Relaxed structures: Fm-3m TiN(100) on I-4 ZnAl2Te4(100)

8 cells of TiN(100) on 1 of ZnAl2Te4(100), with [011] along [010]; the film is strained by +0.3% and −1.1% in the plane and +0.4% along its normal. The learned potential PET-MAD placed the film on the substrate, for up to three pairs of terminations. DFT then relaxed up to 6 Å on each side of the interface, with the rest of the substrate held and the rest of the film rigid, and the same atoms of each slab alone.

The interface (12 Al, 48 N, 24 Te, 48 Ti and 6 Zn atoms), relaxed in r2SCAN+rVV10:
138
Lattice="6.006 0 0 0 11.8358 0 0 0 46.08" pbc="T T F"
Te 4.556 7.337 7.058
Te 1.445 10.41 7.142
Al 5.968 8.815 8.563
Zn 3.402 6.426 9.086
Al 2.594 11.357 9.155
Te 1.428 1.603 10.163
Te 4.589 4.353 10.194
Te 1.482 7.556 10.394
Te 4.514 10.209 10.385
Zn 6.002 0.029 11.803
Al 3.015 2.972 11.795
Al 0.005 5.905 11.789
Te 4.437 7.488 13.203
Te 1.59 10.266 13.224
Te 4.572 1.57 13.38
Te 1.413 4.348 13.359
Al 3.003 0 14.793
Zn 3.003 5.918 14.793
Al 0 8.877 14.793
Te 1.434 1.57 16.206
Te 4.593 4.348 16.227
Te 1.569 7.488 16.383
Te 4.416 10.266 16.362
Zn 0 0 17.796
Al 3.003 2.959 17.796
Al 0 5.918 17.796
Te 4.437 7.488 19.209
Te 1.59 10.266 19.23
Te 4.572 1.57 19.386
Te 1.413 4.348 19.365
Al 0.029 8.837 20.808
Al 3.01 11.807 20.763
Zn 2.914 5.989 20.888
Te 1.53 1.715 22.044
Te 4.625 4.599 22.331
Te 4.399 10.226 22.374
Te 1.461 7.537 22.533
Zn 5.747 0.407 23.26
Al 3.036 3.118 23.738
Al 5.566 6.352 24.285
Te 4.248 1.286 25.146
Te 1.392 4.499 25.177
Ti 1.598 4.357 27.936
N 0.105 8.806 27.912
N 3.101 8.804 27.9
N 0.107 11.751 27.928
Ti 1.601 1.401 28.048
Ti 4.61 1.415 27.965
N 0.095 2.874 27.983
N 3.099 2.884 27.958
Ti 4.603 4.364 28.033
N 0.102 5.841 27.954
N 3.116 5.847 27.956
Ti 1.609 7.313 28.024
Ti 4.622 7.314 27.961
Ti 4.597 10.283 28.046
N 3.087 11.744 27.977
Ti 1.596 10.274 28.062
N 1.598 1.403 30.035
N 4.6 1.409 30.038
N 1.602 4.363 30.04
N 4.603 4.365 30.026
N 1.602 7.323 30.02
N 4.606 7.318 30.003
N 1.597 10.28 30.035
N 4.602 10.278 30.032
Ti 0.096 2.884 30.077
Ti 3.1 2.889 30.067
Ti 0.107 5.836 30.061
Ti 3.101 5.845 30.066
Ti 0.09 8.791 30.067
Ti 3.111 8.788 30.068
Ti 0.083 11.773 30.073
Ti 3.11 11.767 30.079
Ti 1.597 1.411 32.14
Ti 4.601 1.406 32.149
Ti 4.6 4.366 32.138
Ti 1.6 7.319 32.133
Ti 4.603 7.327 32.138
Ti 1.597 10.277 32.137
Ti 4.6 10.284 32.136
N 0.097 2.889 32.194
N 3.099 2.888 32.192
Ti 1.597 4.367 32.155
N 0.096 5.845 32.187
N 3.101 5.844 32.188
N 0.097 8.802 32.185
N 3.099 8.802 32.186
N 0.097 11.762 32.19
N 3.098 11.763 32.193
N 1.598 1.407 34.268
N 4.601 1.407 34.268
Ti 0.095 2.888 34.298
Ti 3.098 2.888 34.298
N 1.598 4.366 34.268
N 4.601 4.366 34.268
Ti 0.095 5.846 34.298
Ti 3.098 5.846 34.298
N 1.598 7.325 34.268
N 4.601 7.325 34.268
Ti 0.095 8.806 34.298
Ti 3.098 8.806 34.298
N 1.598 10.284 34.268
N 4.601 10.284 34.268
Ti 0.095 11.764 34.298
Ti 3.098 11.764 34.298
Ti 1.597 1.407 36.381
Ti 4.599 1.407 36.381
N 0.097 2.886 36.401
N 3.1 2.886 36.401
Ti 1.597 4.365 36.381
Ti 4.599 4.365 36.381
N 0.097 5.845 36.401
N 3.1 5.845 36.401
Ti 1.597 7.324 36.381
Ti 4.599 7.324 36.381
N 0.097 8.804 36.401
N 3.1 8.804 36.401
Ti 1.597 10.283 36.381
Ti 4.599 10.283 36.381
N 0.097 11.763 36.401
N 3.1 11.763 36.401
Ti 0.097 2.886 38.386
Ti 3.1 2.886 38.386
Ti 0.097 5.845 38.386
Ti 3.1 5.845 38.386
Ti 0.097 8.803 38.386
Ti 3.1 8.803 38.386
Ti 0.097 11.762 38.386
Ti 3.1 11.762 38.386
N 1.6 1.408 38.573
N 4.603 1.408 38.573
N 1.6 4.367 38.573
N 4.603 4.367 38.573
N 1.6 7.326 38.573
N 4.603 7.326 38.573
N 1.6 10.285 38.573
N 4.603 10.285 38.573

The strained slab of Fm-3m TiN(100) alone (48 N and 48 Ti atoms), relaxed in r2SCAN+rVV10:
96
Lattice="6.006 0 0 0 11.8358 0 0 0 24" pbc="T T F"
N 2.907 0.119 6.67
N 5.91 0.12 6.67
N 2.907 3.079 6.67
N 5.91 3.079 6.67
N 2.907 6.037 6.67
N 5.91 6.038 6.67
N 2.907 8.996 6.67
N 5.91 8.996 6.67
Ti 1.406 1.599 6.843
Ti 4.409 1.599 6.843
Ti 1.405 4.558 6.843
Ti 4.408 4.558 6.843
Ti 1.406 7.517 6.843
Ti 4.409 7.517 6.843
Ti 1.405 10.476 6.843
Ti 4.408 10.476 6.843
N 1.405 1.599 8.819
N 4.408 1.599 8.819
N 1.405 4.558 8.819
N 4.408 4.558 8.819
N 1.405 7.517 8.819
N 4.408 7.517 8.819
N 1.405 10.476 8.819
N 4.408 10.476 8.819
Ti 2.907 0.12 8.857
Ti 5.91 0.12 8.857
Ti 2.907 3.079 8.857
Ti 5.91 3.079 8.857
Ti 2.907 6.038 8.857
Ti 5.91 6.038 8.857
Ti 2.907 8.997 8.857
Ti 5.91 8.997 8.857
Ti 1.406 1.599 10.912
Ti 4.409 1.599 10.912
Ti 1.406 4.558 10.912
Ti 4.409 4.558 10.912
Ti 1.406 7.517 10.912
Ti 4.409 7.517 10.912
Ti 1.406 10.476 10.912
Ti 4.409 10.476 10.912
N 2.907 0.12 10.97
N 5.91 0.12 10.97
N 2.907 3.079 10.97
N 5.91 3.079 10.97
N 2.907 6.038 10.97
N 5.91 6.038 10.97
N 2.907 8.997 10.97
N 5.91 8.996 10.97
N 1.407 1.599 13.046
N 4.41 1.599 13.046
N 1.407 4.558 13.046
N 4.41 4.558 13.046
N 1.407 7.517 13.046
N 4.41 7.517 13.046
N 1.407 10.476 13.046
N 4.41 10.476 13.046
Ti 2.906 0.121 13.076
Ti 5.909 0.121 13.076
Ti 2.906 3.08 13.076
Ti 5.909 3.08 13.076
Ti 2.906 6.038 13.076
Ti 5.909 6.038 13.076
Ti 2.906 8.998 13.076
Ti 5.909 8.998 13.076
N 2.909 0.119 15.178
N 5.912 0.119 15.178
Ti 1.405 1.599 15.158
Ti 4.408 1.599 15.158
N 2.909 3.078 15.178
N 5.912 3.078 15.178
Ti 1.405 4.557 15.158
Ti 4.408 4.557 15.158
N 2.909 6.037 15.178
N 5.912 6.037 15.178
Ti 1.405 7.516 15.158
Ti 4.408 7.516 15.158
N 2.909 8.996 15.178
N 5.912 8.996 15.178
Ti 1.405 10.475 15.158
Ti 4.408 10.475 15.158
Ti 2.909 0.119 17.163
Ti 5.912 0.119 17.163
Ti 2.909 3.078 17.163
Ti 5.912 3.078 17.163
Ti 2.909 6.037 17.163
Ti 5.912 6.037 17.163
Ti 2.909 8.995 17.163
Ti 5.912 8.995 17.163
N 1.409 1.6 17.35
N 4.412 1.6 17.35
N 1.409 4.559 17.35
N 4.412 4.559 17.35
N 1.409 7.518 17.35
N 4.412 7.518 17.35
N 1.409 10.477 17.35
N 4.412 10.477 17.35
